Relaxed point defects in TaSc2Hf4N8 (I4/mmm)

Each is one defect in a periodic cell, named by the atoms that it adds and removes. Nearby atoms may have rearranged, and its site needn't be the most stable one. Unless it was free, the lattice is the bulk crystal's, which may come from another functional.

One interstitial He atom (HeHf16N32Sc8Ta4), relaxed in r2SCAN with the lattice free:
61
Lattice="-6.3614 -6.3615 0 0 -6.3615 8.8997 0 25.4458 -17.7994" pbc="T T T"
Hf -4.768 17.518 -15.561
N -3.181 19.111 -15.554
Hf -1.588 20.699 -15.568
N 0 22.291 -15.554
N -4.872 14.238 -13.331
N -1.489 17.622 -13.331
Ta 0 19.11 -13.331
N -1.48 20.591 -13.331
N 0 19.11 -11.208
Hf -4.773 11.161 -11.095
N -3.181 12.749 -11.109
Hf -4.768 14.342 -11.102
Hf -1.593 14.342 -11.102
N 0 15.93 -11.109
Hf -1.593 17.518 -11.101
N -3.181 15.93 -11.017
N -4.674 8.075 -8.879
Ta -3.181 9.568 -8.879
N -4.674 11.061 -8.879
N -1.688 11.061 -8.879
Sc -3.181 12.749 -8.881
N -1.687 14.436 -8.884
Sc 0 15.93 -8.881
Hf -4.773 4.799 -6.668
N -3.181 6.387 -6.654
Hf -4.768 7.981 -6.661
Hf -1.593 7.981 -6.661
N -3.181 9.568 -6.747
N 0 9.568 -6.654
Hf -1.593 11.156 -6.661
N 0 12.749 -6.555
N -4.881 1.506 -4.431
He -3.181 3.206 -4.432
N -4.88 4.906 -4.431
N -1.481 4.906 -4.431
Sc -3.181 6.391 -4.432
Ta 0 6.387 -4.432
N -1.489 7.876 -4.431
Sc -0.004 9.568 -4.432
N 0 6.388 -2.308
Hf -4.768 -1.567 -2.202
N -3.181 0.027 -2.209
Hf -4.773 1.614 -2.196
Hf -1.588 1.614 -2.196
N 0 3.207 -2.209
Hf -1.588 4.799 -2.195
N -3.181 3.207 -2.09
N -4.674 -4.648 0.016
Ta -3.181 -3.155 0.016
N -4.674 -1.661 0.016
N -1.687 -1.661 0.016
Sc -3.181 0.026 0.018
N -1.688 1.714 0.02
Sc 0 3.207 0.018
N -3.181 -3.155 2.127
Hf -4.773 -4.747 2.232
Hf -1.589 -1.562 2.232
N 0 0.026 2.345
Sc -6.358 -9.516 4.468
N -4.873 -7.824 4.468
Sc -3.181 -6.339 4.468
